Relaxed structures from a DFT study of interstitial O at the coincidence interface of Pnma NiSi(010) with two sheets of graphene

They can include metastable forms and reference structures, such as a clean host or a free molecule. Learned potentials proposed many of the starting structures, and made any amorphous part.

A periodic cell (48 Ni, 1 O and 48 Si atoms), relaxed in r2SCAN+rVV10:
97
Lattice="10.1996 0 0 0 10.0119 0 0 0 11.1134" pbc="T T T"
Si 6.188 0.755 0.5
Si 1.105 4.103 0.522
Si 6.207 4.091 0.521
Si 1.106 7.419 0.521
Si 6.206 7.43 0.523
Si 0.706 0.755 0.58
O 2.351 0.755 0.608
Ni 7.785 2.416 1.113
Ni 2.698 5.761 1.109
Ni 7.788 5.761 1.102
Ni 7.786 9.105 1.113
Ni 2.773 2.619 1.243
Ni 2.773 8.906 1.243
Ni 5.249 2.403 1.779
Ni 0.107 2.496 1.83
Ni 0.139 5.761 1.792
Ni 5.271 5.759 1.796
Ni 0.106 9.024 1.829
Ni 5.25 9.12 1.78
Si 3.672 0.757 2.419
Si 8.735 0.754 2.402
Si 8.718 4.111 2.385
Si 3.68 4.172 2.442
Si 3.68 7.351 2.441
Si 8.717 7.411 2.386
Si 6.926 2.42 3.308
Si 1.815 2.463 3.346
Si 1.813 5.761 3.314
Si 6.943 5.76 3.313
Si 1.816 9.059 3.345
Si 6.926 9.101 3.309
Ni 0.248 0.754 3.867
Ni 5.345 0.755 3.907
Ni 0.211 4.114 3.898
Ni 5.357 4.103 3.903
Ni 0.211 7.409 3.897
Ni 5.357 7.418 3.902
Ni 2.779 0.754 4.569
Ni 7.886 0.755 4.581
Ni 2.787 4.12 4.601
Ni 7.88 4.088 4.577
Ni 2.787 7.401 4.6
Ni 7.88 7.433 4.578
Si 4.388 2.434 5.144
Si 9.481 2.42 5.142
Si 4.387 9.087 5.144
Si 9.481 9.101 5.142
Si 4.399 5.761 5.183
Si 9.469 5.761 5.169
Si 1.105 0.755 6.078
Si 6.205 0.755 6.093
Si 1.088 4.107 6.082
Si 6.212 4.093 6.093
Si 1.088 7.415 6.081
Si 6.212 7.428 6.092
Ni 2.697 2.455 6.629
Ni 2.697 9.068 6.629
Ni 7.803 2.419 6.664
Ni 2.701 5.761 6.67
Ni 7.798 5.761 6.667
Ni 7.803 9.102 6.664
Ni 0.143 2.427 7.334
Ni 5.255 2.433 7.341
Ni 0.143 9.095 7.334
Ni 5.255 9.086 7.34
Ni 0.147 5.761 7.358
Ni 5.26 5.761 7.354
Si 3.68 0.755 7.816
Si 8.751 0.755 7.929
Si 3.656 4.097 7.926
Si 8.751 4.089 7.924
Si 3.656 7.425 7.926
Si 8.751 7.433 7.924
Si 1.827 2.449 8.814
Si 6.961 5.761 8.849
Si 1.826 9.073 8.814
Si 6.923 2.424 8.86
Si 1.844 5.761 8.863
Si 6.923 9.097 8.86
Ni 0.238 0.757 9.443
Ni 5.337 0.754 9.437
Ni 0.232 4.114 9.434
Ni 5.351 4.138 9.425
Ni 0.232 7.409 9.434
Ni 5.351 7.384 9.426
Ni 2.856 0.753 9.854
Ni 7.886 0.754 10.125
Ni 2.785 4.072 10.118
Ni 7.885 4.093 10.122
Ni 2.786 7.45 10.118
Ni 7.884 7.429 10.123
Si 4.404 2.483 10.675
Si 9.466 2.478 10.693
Si 4.366 5.76 10.716
Si 9.474 5.761 10.716
Si 4.406 9.039 10.677
Si 9.467 9.046 10.692

A periodic cell (48 Ni, 1 O and 48 Si atoms), relaxed in r2SCAN+rVV10:
97
Lattice="10.1996 0 0 0 10.0119 0 0 0 11.1134" pbc="T T T"
Si 6.176 4.018 0.346
Si 1.055 0.707 0.385
Si 6.16 0.727 0.406
Si 1.057 4.037 0.379
Si 1.063 7.392 0.379
Si 6.163 7.365 0.389
Ni 2.651 5.69 0.935
Ni 7.778 5.694 0.925
Ni 2.646 2.374 0.968
Ni 7.774 2.374 0.965
Ni 2.671 9.07 0.958
Ni 7.754 9.058 0.964
Ni 5.21 5.642 1.582
Ni 0.115 5.712 1.629
Ni 5.214 9.04 1.642
Ni 0.109 9.054 1.643
Ni 0.112 2.367 1.651
Ni 5.218 2.395 1.667
Si 3.635 0.722 2.223
Si 8.707 0.702 2.236
Si 3.6 4.037 2.225
Si 8.736 4.037 2.213
Si 3.58 7.356 2.158
Si 8.73 7.374 2.181
Si 1.782 5.692 3.128
Si 6.926 5.654 3.071
Si 1.784 9.059 3.144
Si 1.794 2.368 3.154
Si 6.913 2.377 3.16
Si 6.888 9.029 3.162
Ni 5.302 7.223 3.53
Ni 0.2 0.705 3.735
Ni 0.202 4.037 3.739
Ni 5.297 4.018 3.725
Ni 0.202 7.383 3.727
Ni 5.299 0.725 3.766
Ni 2.761 0.721 4.433
Ni 7.837 0.699 4.43
Ni 2.731 4.038 4.421
Ni 7.867 4.059 4.419
Ni 7.903 7.334 4.355
Ni 2.721 7.357 4.392
Si 4.234 8.982 4.734
Si 4.338 2.381 5.028
Si 9.46 2.372 5.001
Si 4.288 5.668 4.951
Si 9.485 5.711 5.009
Si 9.446 9.053 4.999
Si 6.188 6.996 5.677
Si 1.066 0.718 5.933
Si 6.183 4.017 5.917
Si 1.064 4.068 5.947
Si 1.062 7.403 5.933
O 5.363 8.415 5.866
Si 6.224 0.813 5.987
Ni 2.641 2.409 6.513
Ni 7.804 2.421 6.522
Ni 7.802 5.731 6.535
Ni 2.67 5.752 6.525
Ni 2.639 9.065 6.523
Ni 7.84 9.142 6.555
Ni 0.12 2.389 7.205
Ni 5.208 2.408 7.231
Ni 5.209 5.636 7.202
Ni 0.12 5.743 7.209
Ni 0.136 9.07 7.202
Ni 5.174 9.333 7.456
Si 8.732 0.743 7.812
Si 3.549 0.781 7.823
Si 3.59 4.06 7.793
Si 8.738 4.069 7.801
Si 3.634 7.41 7.831
Si 8.706 7.431 7.788
Si 1.786 2.392 8.722
Si 6.918 2.395 8.718
Si 1.795 5.743 8.726
Si 6.875 5.723 8.723
Si 1.804 9.057 8.722
Si 6.92 9.077 8.755
Ni 0.203 0.717 9.309
Ni 5.291 4.025 9.291
Ni 0.209 4.054 9.298
Ni 0.192 7.41 9.299
Ni 5.311 7.395 9.308
Ni 5.284 0.797 9.362
Ni 2.737 0.727 9.999
Ni 7.85 0.733 10.005
Ni 2.735 4.054 9.98
Ni 7.864 4.055 9.976
Ni 2.751 7.394 10.005
Ni 7.847 7.38 9.996
Si 4.349 5.703 10.539
Si 9.461 5.726 10.543
Si 4.353 9.075 10.547
Si 4.33 2.409 10.604
Si 9.453 2.386 10.57
Si 9.434 9.063 10.568

A periodic cell (48 Ni, 1 O and 48 Si atoms), relaxed in r2SCAN+rVV10:
97
Lattice="10.1996 0 0 0 10.0119 0 0 0 11.1134" pbc="T T T"
Si 6.074 0.817 0.073
Si 1.028 0.924 0.079
O 0.124 2.502 0.113
Si 1.029 4.081 0.082
Si 6.074 4.191 0.072
Si 0.963 7.509 0.092
Si 6.018 7.51 0.051
Ni 7.648 5.912 0.624
Ni 7.649 9.107 0.625
Ni 2.731 2.503 0.664
Ni 7.567 2.503 0.682
Ni 2.573 5.848 0.656
Ni 2.573 9.173 0.657
Ni 5.146 2.505 1.343
Ni 0.046 5.767 1.314
Ni 5.096 5.842 1.338
Ni 5.095 9.177 1.338
Ni 0.047 9.251 1.314
Si 3.529 0.84 1.94
Si 3.528 4.169 1.939
Si 3.509 7.51 1.916
Si 8.662 7.51 1.915
Si 8.532 0.679 1.957
Si 8.531 4.327 1.956
Ni 9.722 2.503 2.082
Si 1.65 2.503 2.767
Si 6.763 5.862 2.848
Si 6.763 9.157 2.848
Si 6.829 2.504 2.875
Si 1.721 5.832 2.856
Si 1.72 9.187 2.857
Ni 5.199 0.843 3.446
Ni 5.199 4.165 3.445
Ni 0.113 7.511 3.42
Ni 5.176 7.509 3.431
Ni 0.092 0.677 3.513
Ni 0.092 4.33 3.513
Ni 7.729 0.786 4.142
Ni 2.634 0.875 4.119
Ni 2.634 4.133 4.118
Ni 7.729 4.222 4.142
Ni 2.656 7.509 4.111
Ni 7.72 7.509 4.115
Si 9.343 2.503 4.573
Si 4.242 2.504 4.711
Si 4.229 5.824 4.694
Si 4.229 9.195 4.694
Si 9.331 5.912 4.751
Si 9.33 9.108 4.752
Si 0.945 0.814 5.642
Si 6.057 0.828 5.643
Si 0.945 4.193 5.641
Si 6.056 4.179 5.643
Si 0.991 7.51 5.63
Si 6.029 7.509 5.62
Ni 2.54 2.504 6.208
Ni 7.687 2.504 6.183
Ni 2.565 5.829 6.213
Ni 7.631 5.873 6.214
Ni 7.631 9.144 6.214
Ni 2.565 9.191 6.212
Ni 5.115 2.504 6.89
Ni 10.197 2.504 6.855
Ni 5.093 5.845 6.896
Ni 0.017 5.88 6.908
Ni 0.017 9.138 6.908
Ni 5.093 9.174 6.895
Si 8.61 0.808 7.426
Si 8.61 4.199 7.428
Si 3.512 0.847 7.471
Si 3.512 4.161 7.471
Si 3.5 7.51 7.474
Si 8.607 7.509 7.504
Si 1.662 2.504 8.387
Si 6.793 2.503 8.392
Si 1.708 5.847 8.409
Si 6.777 5.871 8.391
Si 6.776 9.147 8.39
Si 1.707 9.171 8.408
Ni 0.086 0.777 8.921
Ni 0.086 4.232 8.923
Ni 5.207 0.834 8.972
Ni 5.206 4.173 8.972
Ni 0.104 7.509 9.005
Ni 5.174 7.509 8.988
Ni 7.744 0.77 9.657
Ni 2.644 0.856 9.659
Ni 2.643 4.151 9.66
Ni 7.745 4.235 9.657
Ni 2.644 7.51 9.682
Ni 7.743 7.511 9.681
Si 9.132 2.502 9.949
Si 4.306 2.505 10.229
Si 4.238 5.823 10.247
Si 4.238 9.196 10.247
Si 9.376 5.832 10.273
Si 9.378 9.188 10.273

A periodic cell (48 Ni, 1 O and 48 Si atoms), relaxed in r2SCAN+rVV10:
97
Lattice="10.1996 0 0 0 10.0119 0 0 0 11.1134" pbc="T T T"
Si 0.999 0.835 0.607
Si 6.091 0.793 0.634
Si 0.999 4.155 0.608
Si 6.091 4.199 0.635
Si 0.992 7.501 0.627
Si 6.097 7.501 0.608
Ni 2.604 2.495 1.2
Ni 7.702 2.497 1.176
Ni 2.586 5.829 1.207
Ni 7.706 5.863 1.185
Ni 7.706 9.139 1.185
Ni 2.586 9.174 1.206
Ni 0.044 2.494 1.867
Ni 5.148 2.496 1.853
Ni 0.058 5.819 1.877
Ni 5.132 5.854 1.889
Ni 5.132 9.15 1.889
Ni 0.057 9.184 1.876
Si 8.654 0.805 2.439
Si 8.656 4.186 2.44
Si 3.554 0.827 2.469
Si 3.553 4.164 2.469
Si 3.532 7.502 2.473
Si 8.681 7.502 2.455
Si 6.88 2.497 3.28
Si 1.732 2.495 3.38
Si 1.714 5.816 3.404
Si 6.833 5.886 3.353
Si 6.834 9.116 3.353
Si 1.714 9.186 3.402
Ni 5.234 0.792 3.958
Ni 0.127 0.886 3.979
Ni 0.128 4.103 3.98
Ni 5.232 4.2 3.959
Ni 0.148 7.502 3.977
Ni 5.222 7.501 3.98
Ni 7.825 0.692 4.605
Ni 7.825 4.3 4.605
Ni 2.683 0.831 4.66
Ni 2.684 4.159 4.659
Ni 2.677 7.503 4.66
Ni 7.813 7.501 4.668
Si 4.237 2.496 5.234
Si 4.261 5.844 5.247
Si 9.419 5.822 5.235
Si 4.261 9.161 5.247
Si 9.418 9.18 5.235
Si 9.198 2.496 5.341
Ni 6.485 2.496 5.404
Si 6.072 0.593 6.233
Si 1 0.822 6.154
Si 1.002 4.169 6.154
Si 6.072 4.399 6.231
Si 1.002 7.501 6.172
Si 6.159 7.501 6.165
Ni 2.595 2.494 6.759
Ni 2.582 5.837 6.753
Ni 7.756 5.784 6.788
Ni 2.581 9.166 6.753
Ni 7.756 9.22 6.789
Ni 0.179 2.497 7.396
Ni 0.064 5.85 7.437
Ni 0.063 9.151 7.436
Ni 5.026 2.497 7.471
Ni 5.122 5.95 7.491
Ni 5.122 9.053 7.492
O 7.768 2.495 7.922
Si 3.553 0.806 8.016
Si 8.688 0.947 7.968
Si 8.687 4.045 7.969
Si 3.552 4.185 8.016
Si 8.661 7.501 8.026
Si 3.482 7.502 8.058
Si 6.869 5.834 8.942
Si 6.869 9.168 8.944
Si 1.759 2.495 8.966
Si 1.723 5.814 8.958
Si 1.722 9.19 8.958
Si 6.62 2.495 9.213
Ni 0.111 0.841 9.521
Ni 5.231 0.753 9.534
Ni 0.112 4.151 9.522
Ni 5.231 4.239 9.535
Ni 0.141 7.501 9.536
Ni 5.223 7.501 9.549
Ni 2.686 0.829 10.225
Ni 2.686 4.162 10.225
Ni 2.66 7.503 10.228
Ni 7.793 7.501 10.219
Ni 7.773 0.778 10.266
Ni 7.774 4.213 10.266
Si 4.27 2.495 10.779
Si 9.371 2.496 10.788
Si 9.392 5.837 10.795
Si 4.261 5.859 10.823
Si 4.263 9.146 10.823
Si 9.392 9.166 10.794

A periodic cell (48 Ni, 1 O and 48 Si atoms), relaxed in r2SCAN+rVV10:
97
Lattice="10.1996 0 0 0 10.0119 0 0 0 11.1134" pbc="T T T"
Si 1.002 0.759 0.514
Si 6.112 0.763 0.512
Si 1.028 4.106 0.5
Si 6.114 4.117 0.481
Si 0.998 7.435 0.493
Si 6.113 7.429 0.501
Ni 2.625 2.442 1.057
Ni 7.699 2.467 1.057
Ni 2.616 5.789 1.087
Ni 7.714 5.761 1.078
Ni 7.696 9.082 1.076
Ni 2.61 9.139 1.17
Ni 0.061 2.449 1.74
Ni 5.173 2.459 1.752
Ni 0.057 5.753 1.767
Ni 5.172 5.764 1.767
Ni 0.02 9.084 1.753
Ni 5.165 9.095 1.776
Si 8.574 0.781 2.266
Si 3.581 4.113 2.339
Si 8.637 7.424 2.348
Si 3.63 0.817 2.358
Si 8.662 4.097 2.355
Si 3.611 7.422 2.363
Si 1.764 2.499 3.217
Si 1.667 8.797 3.232
Si 6.839 2.46 3.268
Si 1.744 5.731 3.272
Si 6.857 5.749 3.269
Si 6.843 9.083 3.292
Ni 10.114 0.867 3.765
Ni 5.323 0.762 3.881
Ni 0.142 4.089 3.873
Ni 5.271 4.136 3.856
Ni 0.08 7.351 3.869
Ni 5.269 7.413 3.877
O 1.496 10.004 4.381
Ni 7.755 0.778 4.54
Ni 3.011 1.095 4.58
Ni 2.707 4.09 4.559
Ni 7.814 4.096 4.558
Ni 2.74 7.334 4.575
Ni 7.773 7.389 4.558
Si 4.305 9.098 5.138
Si 9.284 9.079 5.075
Si 9.394 2.429 5.163
Si 4.437 2.548 5.21
Si 4.325 5.743 5.167
Si 9.392 5.733 5.172
Si 1.127 0.726 6.018
Si 6.127 0.755 6.096
Si 1.018 4.092 6.085
Si 6.163 4.118 6.096
Si 1.027 7.428 6.052
Si 6.111 7.435 6.077
Ni 7.732 2.433 6.67
Ni 2.623 2.452 6.676
Ni 2.626 5.75 6.661
Ni 7.719 5.767 6.664
Ni 2.667 9.039 6.715
Ni 7.706 9.093 6.662
Ni 0.076 2.392 7.325
Ni 0.07 5.775 7.342
Ni 0.095 9.135 7.259
Ni 5.17 9.094 7.35
Ni 5.194 2.439 7.368
Ni 5.18 5.768 7.352
Si 8.666 0.748 7.918
Si 3.575 0.76 7.914
Si 3.575 4.101 7.935
Si 8.691 4.095 7.921
Si 8.678 7.446 7.91
Si 3.581 7.4 7.953
Si 1.753 2.428 8.848
Si 1.751 5.767 8.847
Si 1.744 9.102 8.85
Si 6.866 2.43 8.869
Si 6.86 5.771 8.853
Si 6.851 9.101 8.854
Ni 0.156 0.756 9.418
Ni 5.249 0.75 9.431
Ni 0.159 4.103 9.428
Ni 5.261 4.106 9.423
Ni 0.153 7.438 9.409
Ni 5.257 7.441 9.438
Ni 2.697 0.756 10.127
Ni 7.801 0.755 10.118
Ni 2.702 4.106 10.108
Ni 7.812 4.109 10.108
Ni 2.697 7.441 10.135
Ni 7.803 7.433 10.11
Si 4.303 2.433 10.672
Si 9.4 2.436 10.676
Si 4.294 5.77 10.689
Si 9.403 5.769 10.687
Si 4.283 9.107 10.712
Si 9.391 9.097 10.675

A periodic cell (48 Ni and 48 Si atoms), relaxed in r2SCAN+rVV10:
96
Lattice="10.1996 0 0 0 10.0119 0 0 0 11.1134" pbc="T T T"
Si 1.023 0.761 0.507
Si 6.122 0.761 0.507
Si 1.023 4.098 0.507
Si 6.123 4.098 0.507
Si 1.023 7.436 0.507
Si 6.122 7.436 0.507
Ni 2.621 2.43 1.09
Ni 7.721 2.43 1.09
Ni 2.621 5.767 1.09
Ni 7.721 5.767 1.09
Ni 2.621 9.104 1.09
Ni 7.721 9.105 1.09
Ni 0.072 2.429 1.775
Ni 5.172 2.429 1.774
Ni 0.072 5.767 1.774
Ni 5.171 5.766 1.774
Ni 0.072 9.104 1.775
Ni 5.171 9.104 1.775
Si 3.573 0.761 2.357
Si 8.673 0.761 2.357
Si 3.573 4.099 2.357
Si 8.673 4.099 2.357
Si 3.573 7.436 2.357
Si 8.673 7.436 2.357
Si 1.752 2.43 3.286
Si 6.851 2.429 3.286
Si 1.752 5.767 3.286
Si 6.851 5.767 3.286
Si 1.752 9.104 3.286
Si 6.851 9.104 3.286
Ni 0.154 0.761 3.869
Ni 5.253 0.762 3.869
Ni 0.153 4.099 3.869
Ni 5.253 4.099 3.869
Ni 0.153 7.436 3.869
Ni 5.253 7.436 3.869
Ni 2.703 0.76 4.553
Ni 7.803 0.761 4.553
Ni 2.703 4.098 4.553
Ni 7.803 4.098 4.553
Ni 2.704 7.435 4.553
Ni 7.803 7.435 4.553
Si 4.301 2.43 5.135
Si 9.401 2.43 5.135
Si 4.302 5.767 5.136
Si 9.401 5.767 5.136
Si 4.302 9.104 5.135
Si 9.402 9.104 5.136
Si 1.023 0.761 6.064
Si 6.122 0.761 6.064
Si 1.023 4.098 6.064
Si 6.123 4.098 6.064
Si 1.023 7.436 6.064
Si 6.123 7.436 6.064
Ni 2.621 2.43 6.647
Ni 7.721 2.43 6.647
Ni 2.621 5.767 6.647
Ni 7.721 5.767 6.647
Ni 2.621 9.104 6.647
Ni 7.721 9.105 6.647
Ni 0.072 2.429 7.331
Ni 5.171 2.429 7.331
Ni 0.072 5.767 7.331
Ni 5.171 5.767 7.331
Ni 0.071 9.104 7.331
Ni 5.171 9.104 7.331
Si 3.573 0.761 7.914
Si 8.672 0.761 7.914
Si 3.573 4.099 7.914
Si 8.672 4.099 7.914
Si 3.573 7.436 7.914
Si 8.672 7.436 7.914
Si 1.751 2.429 8.843
Si 6.851 2.429 8.843
Si 1.751 5.767 8.843
Si 6.851 5.767 8.843
Si 1.751 9.104 8.842
Si 6.851 9.104 8.842
Ni 0.153 0.761 9.425
Ni 5.253 0.761 9.425
Ni 0.153 4.099 9.425
Ni 5.253 4.099 9.425
Ni 0.153 7.436 9.425
Ni 5.253 7.436 9.425
Ni 2.703 0.761 10.109
Ni 7.803 0.761 10.109
Ni 2.703 4.098 10.109
Ni 7.803 4.098 10.109
Ni 2.703 7.435 10.109
Ni 7.803 7.436 10.109
Si 4.302 2.43 10.692
Si 9.401 2.43 10.692
Si 4.302 5.767 10.692
Si 9.401 5.767 10.692
Si 4.301 9.104 10.692
Si 9.401 9.104 10.692

A periodic cell (48 Ni, 1 O and 48 Si atoms), relaxed in r2SCAN+rVV10:
97
Lattice="10.1996 0 0 0 10.0119 0 0 0 11.1134" pbc="T T T"
Si 0.888 7.506 0.45
Si 0.851 0.77 0.491
Si 5.988 0.777 0.472
Si 0.849 4.228 0.489
Si 5.988 4.219 0.473
Si 5.982 7.505 0.452
Ni 7.569 2.5 1.04
Ni 2.47 5.818 1.049
Ni 7.571 5.836 1.043
Ni 2.471 9.192 1.049
Ni 7.57 9.174 1.044
Ni 2.399 2.5 1.308
Ni 5.017 2.497 1.72
Ni 10.118 2.5 1.729
Ni 5.023 5.856 1.732
Ni 10.104 5.882 1.741
Ni 10.104 9.128 1.741
Ni 5.024 9.153 1.733
Si 8.532 0.831 2.306
Si 8.532 4.168 2.307
Si 3.412 7.505 2.304
Si 8.494 7.505 2.316
Si 3.427 0.805 2.35
Si 3.428 4.193 2.35
Si 6.704 2.499 3.235
Si 1.6 5.842 3.24
Si 6.705 5.832 3.242
Si 1.599 9.168 3.24
Si 6.705 9.177 3.243
Si 1.577 2.499 3.347
Ni 0.001 0.822 3.825
Ni 5.112 0.828 3.831
Ni 0.001 4.179 3.826
Ni 5.112 4.17 3.832
Ni 5.109 7.505 3.808
Ni 10.195 7.505 3.811
Ni 2.558 0.8 4.536
Ni 7.652 0.836 4.502
Ni 2.559 4.198 4.537
Ni 7.652 4.163 4.502
Ni 2.555 7.505 4.497
Ni 7.658 7.505 4.499
Si 4.15 2.499 5.088
Si 9.251 2.499 5.075
Si 9.243 5.837 5.073
Si 4.168 5.851 5.085
Si 4.168 9.159 5.084
Si 9.243 9.174 5.072
Si 0.868 0.82 6.022
Si 5.974 0.835 6.024
Si 0.869 4.178 6.022
Si 5.974 4.164 6.024
Si 0.856 7.505 5.982
Si 5.987 7.505 5.996
Ni 2.478 2.499 6.603
Ni 7.569 2.499 6.585
Ni 7.575 5.832 6.588
Ni 2.469 5.865 6.565
Ni 2.469 9.146 6.564
Ni 7.575 9.178 6.588
Ni 5.006 2.5 7.3
Ni 10.114 2.499 7.261
Ni 10.098 5.848 7.263
Ni 5.046 5.858 7.269
Ni 5.046 9.152 7.268
Ni 10.097 9.162 7.263
Si 3.44 0.788 7.822
Si 3.44 4.21 7.822
Si 8.53 0.835 7.858
Si 8.53 4.164 7.857
Si 3.444 7.505 7.851
Si 8.511 7.506 7.853
Si 1.575 5.919 8.723
Si 1.575 9.092 8.721
Si 1.587 2.497 8.755
Si 6.721 2.5 8.764
Si 6.739 5.854 8.78
Si 6.738 9.156 8.781
Ni 5.149 0.756 9.336
Ni 5.15 4.243 9.337
Ni 0.008 0.851 9.387
Ni 0.007 4.147 9.386
Ni 5.117 7.505 9.375
Ni 10.183 7.506 9.37
Ni 2.482 0.627 9.924
Ni 2.481 4.368 9.924
Ni 7.67 0.839 10.053
Ni 7.67 4.161 10.053
Ni 2.557 7.506 10.056
Ni 7.667 7.505 10.064
O 2.899 2.499 10.547
Si 4.546 2.498 10.582
Si 4.15 5.847 10.646
Si 9.249 5.835 10.644
Si 4.152 9.162 10.646
Si 9.248 9.175 10.646
Si 9.268 2.499 10.666

A periodic cell (84 C, 65 Ni, 1 O and 65 Si atoms), relaxed in r2SCAN+rVV10 with the first 58 atoms held:
215
Lattice="5.0979 5.5565 0 -10.1958 11.1131 0 0.3987 -1.5391 21.9629" pbc="T T T"
C 0.135 -0.316 16.065
C -0.919 0.656 16.063
C 1.834 1.535 16.065
C -0.594 2.065 16.065
C 0.781 2.507 16.068
C -3.021 2.595 16.069
C -1.647 3.036 16.068
C 3.533 3.387 16.069
C 1.106 3.917 16.067
C -1.322 4.446 16.077
C 2.48 4.359 16.07
C 0.053 4.889 16.073
C -3.749 4.976 16.093
C -2.375 5.417 16.093
C 2.805 5.77 16.07
C -4.802 5.947 16.101
C 0.378 6.3 16.075
C 1.752 6.742 16.068
C -2.049 6.828 16.102
C -0.675 7.27 16.094
C -4.477 7.357 16.11
C -3.103 7.799 16.105
C -6.905 7.886 16.104
C -5.531 8.328 16.111
C -0.35 8.68 16.095
C -7.959 8.858 16.09
C 1.024 9.122 16.084
C -2.778 9.209 16.11
C -5.206 9.739 16.106
C -1.403 9.651 16.106
C -3.831 10.181 16.111
C -7.634 10.268 16.077
C -6.26 10.71 16.086
C -1.078 11.061 16.106
C -8.687 11.239 16.065
C -3.506 11.59 16.111
C -2.132 12.033 16.112
C -5.935 12.12 16.08
C -4.56 12.562 16.097
C -6.988 13.09 16.068
C -4.235 13.972 16.084
C -5.289 14.943 16.072
Si -0.189 -0.457 19.531
Si -2.741 3.088 19.543
Si 2.358 3.109 19.535
Si -5.304 5.098 19.546
Si -0.199 5.089 19.543
Si -2.754 8.647 19.548
Si -7.851 8.66 19.534
Si -5.306 10.656 19.54
Ni 0.627 1.664 19.604
Ni -1.927 6.532 19.612
Ni 3.173 6.527 19.611
Ni -4.482 7.213 19.619
Ni 0.625 7.204 19.621
Ni -7.029 12.102 19.615
Ni -1.935 12.096 19.614
Ni -4.481 12.772 19.607
Si -3.17 4.693 0.838
Si -5.726 6.562 0.831
Si -0.615 6.552 0.848
Si -8.271 10.271 0.844
Si -3.175 10.25 0.828
Si -5.726 12.131 0.835
Si -0.607 1.012 0.851
Ni -2.295 2.509 0.882
Ni 0.252 3.203 0.885
Si 1.926 4.711 0.854
Ni -7.405 8.072 0.871
Ni -2.305 8.059 0.859
Ni 0.249 8.747 0.87
Ni -4.858 8.754 0.861
Ni -7.404 13.634 0.883
Ni -4.85 14.321 0.868
Si 1.197 1.938 2.548
Si -1.337 3.79 2.53
Ni -4.774 5.288 2.504
Ni 0.339 5.292 2.546
Ni -2.222 5.971 2.502
Ni 2.894 5.976 2.524
Si -3.914 7.465 2.496
Si 1.198 7.475 2.518
Si -1.367 9.34 2.503
Si -6.457 9.358 2.508
Ni -9.853 10.861 2.525
Ni -4.768 10.854 2.498
Ni -7.31 11.539 2.52
Ni -2.227 11.526 2.498
Si -3.91 13.04 2.51
Si -6.435 14.913 2.518
Ni -7.411 8.076 4.149
Ni 0.231 8.762 4.149
Si -0.614 0.999 4.201
Ni -2.301 2.517 4.162
Ni 0.254 3.196 4.238
Si -3.178 4.71 4.165
Si 1.957 4.697 4.192
Si -5.738 6.557 4.158
Si -0.643 6.587 4.162
Ni -2.336 8.063 4.154
Ni -4.863 8.742 4.151
Si -3.193 10.246 4.152
Si -8.262 10.274 4.197
Si -5.697 12.12 4.178
Ni -7.372 13.633 4.172
Ni -4.845 14.315 4.177
Si 1.274 1.894 5.828
Si -1.425 3.826 5.84
Ni -4.792 5.271 5.799
Ni 0.324 5.324 5.77
Ni -2.25 5.983 5.838
Ni 2.883 5.993 5.841
Si 1.223 7.52 5.828
Si -6.408 9.344 5.814
Si -1.39 9.311 5.832
Ni -2.258 11.507 5.784
Si 3.779 3.749 5.906
Si -3.951 7.479 5.859
Ni -9.852 10.848 5.865
Ni -4.762 10.858 5.859
Ni -7.264 11.542 5.859
Si -3.905 13.061 5.869
Ni 0.245 3.228 7.274
Si -5.861 6.461 7.422
Si -0.599 6.611 7.426
Ni -7.393 8.122 7.4
Ni 0.228 8.786 7.434
Si -0.648 1.098 7.451
Si 1.926 4.699 7.457
Ni -2.361 8.016 7.499
Si -8.218 10.248 7.509
Si -3.174 10.184 7.47
Ni -4.817 14.319 7.536
Ni -2.317 2.65 7.609
Ni 2.781 2.554 7.646
Si -3.225 4.8 7.6
Ni -4.872 8.67 7.608
Si -5.693 12.14 7.552
Ni 0.369 -0.196 8.925
Ni 0.439 5.405 8.945
Ni 2.863 6.071 8.947
Ni -5.022 5.178 9.04
Si -1.086 3.795 9.149
Ni -2.042 6.032 9.109
Ni -4.599 10.915 9.107
Ni -7.347 11.562 9.094
Si 1.034 1.93 9.151
Si 3.707 4.04 9.175
Si -3.951 7.197 9.161
Si 1.134 7.532 9.212
Si -6.45 9.516 9.209
Si -3.461 12.989 9.304
Si -1.089 8.549 9.423
Ni -6.257 7.312 9.504
Si -2.196 10.792 9.596
Ni -5.618 13.197 9.616
O 0.065 2.944 10.104
C 0.14 -0.297 12.714
C 0.463 1.114 12.733
C 1.838 1.556 12.718
C 2.162 2.966 12.728
C 3.537 3.409 12.71
C 3.863 4.818 12.722
C 1.435 5.346 12.747
C 2.811 5.789 12.735
C -6.574 9.316 12.741
C -9.002 9.845 12.712
C -5.199 9.757 12.748
C -7.627 10.287 12.718
C -4.875 11.167 12.737
C -7.304 11.696 12.706
C -5.928 12.138 12.706
C -3.176 13.02 12.748
C -5.604 13.549 12.695
C -4.227 13.992 12.717
C -1.961 1.642 12.75
C -0.588 2.084 12.767
C -0.264 3.494 12.784
C 1.11 3.937 12.76
C -2.69 4.023 12.758
C -1.314 4.464 12.77
C -3.742 4.995 12.761
C -0.991 5.875 12.763
C 0.383 6.318 12.758
C -3.418 6.404 12.77
C -2.043 6.846 12.769
C -5.845 6.934 12.771
C -4.47 7.376 12.772
C 0.708 7.727 12.761
C -6.898 7.906 12.756
C 2.083 8.17 12.755
C -1.72 8.256 12.777
C -0.344 8.699 12.772
C -4.146 8.786 12.767
C -2.772 9.227 12.779
C -0.02 10.109 12.77
C -2.448 10.638 12.776
C -1.071 11.081 12.78
C -3.501 11.611 12.762
Si 1.611 0.405 21.149
Si -0.926 2.23 21.148
Ni -4.371 3.759 21.149
Si -3.486 5.939 21.138
Si 1.619 5.941 21.15
Si -6.043 7.803 21.144
Si -0.935 7.795 21.144
Si -3.49 11.509 21.143
Si -6.033 13.359 21.149
Ni 0.731 3.761 21.153
Ni -1.819 4.417 21.158
Ni 3.285 4.426 21.166
Ni -9.469 9.331 21.152
Ni -4.381 9.326 21.151
Ni -6.926 9.988 21.153
Ni -1.828 9.982 21.151
